Relaxed point defects in Ta4N5 (I4/m)

Each is one defect in a periodic cell, named by the atoms that it adds and removes. Nearby atoms may have rearranged, and its site needn't be the most stable one. Unless it was free, the lattice is the bulk crystal's, which may come from another functional.

One interstitial Li atom (LiN40Ta32), relaxed in r2SCAN with the lattice free:
73
Lattice="-6.8596 6.8596 0 6.8596 6.8596 0 0 -6.8596 -8.5564" pbc="T T T"
Ta 1.492 -2.703 -6.432
N -0.62 -2.114 -6.431
Ta -2.692 -1.474 -6.39
N 2.127 -0.633 -6.413
N -2.122 0.624 -6.413
N 4.752 0.618 -6.431
Ta -4.159 1.486 -6.432
Ta 2.696 1.466 -6.39
N -6.229 2.12 -6.413
N 0.625 2.106 -6.431
Ta -1.488 2.694 -6.432
Ta 5.392 2.69 -6.39
N -3.427 3.425 -6.432
N 3.432 3.425 -6.443
Ta 1.472 4.161 -6.39
N -0.626 4.73 -6.413
Ta -2.696 5.365 -6.432
N 2.112 6.233 -6.431
Ta -0.72 -1.946 -4.305
Ta 1.944 -0.727 -4.261
N 0.002 -0.004 -4.283
Ta -1.939 0.718 -4.261
N -4.054 1.315 -4.299
N 2.806 1.315 -4.267
Ta 0.725 1.937 -4.305
N -1.317 2.799 -4.299
N 5.543 2.799 -4.267
N -5.538 4.052 -4.299
N 1.321 4.052 -4.267
Ta -0.72 4.914 -4.261
N -2.801 5.536 -4.299
N 4.059 5.536 -4.267
Ta 1.944 6.133 -4.305
N 0.002 6.855 -4.283
Ta -1.939 7.577 -4.305
Ta 0.725 8.796 -4.261
N 0.631 2.12 -2.153
Ta -1.468 2.69 -2.176
Ta -5.387 4.161 -2.176
N 6.234 4.73 -2.153
Ta -2.692 5.385 -2.176
N 2.127 6.227 -2.153
N -2.122 7.484 -2.153
Ta 2.696 8.325 -2.176
N -2.108 0.618 -2.135
Ta 2.701 1.486 -2.135
N -3.427 3.425 -2.123
N 3.432 3.425 -2.134
Ta 1.492 4.157 -2.135
N -0.62 4.745 -2.135
Ta 4.164 5.365 -2.135
N -4.747 6.233 -2.135
N 0.625 8.965 -2.135
Ta -1.488 9.553 -2.135
Ta 0.72 1.952 -0.005
N -1.351 2.807 -0.005
Li -3.427 3.425 -0.005
N 1.318 4.059 -0.005
Ta -0.706 4.927 -0.005
N -2.809 5.501 -0.005
N 4.066 5.539 -0.005
Ta -4.929 6.147 -0.005
Ta 1.959 6.137 -0.005
N -6.857 6.855 -0.005
N 0.002 6.855 -0.005
Ta -1.954 7.573 -0.005
Ta 4.933 7.564 -0.005
N -4.061 8.171 -0.005
N 2.814 8.209 -0.005
Ta 0.711 8.784 -0.005
N -1.314 9.651 -0.005
N 1.356 10.903 -0.005
Ta -0.716 11.758 -0.005
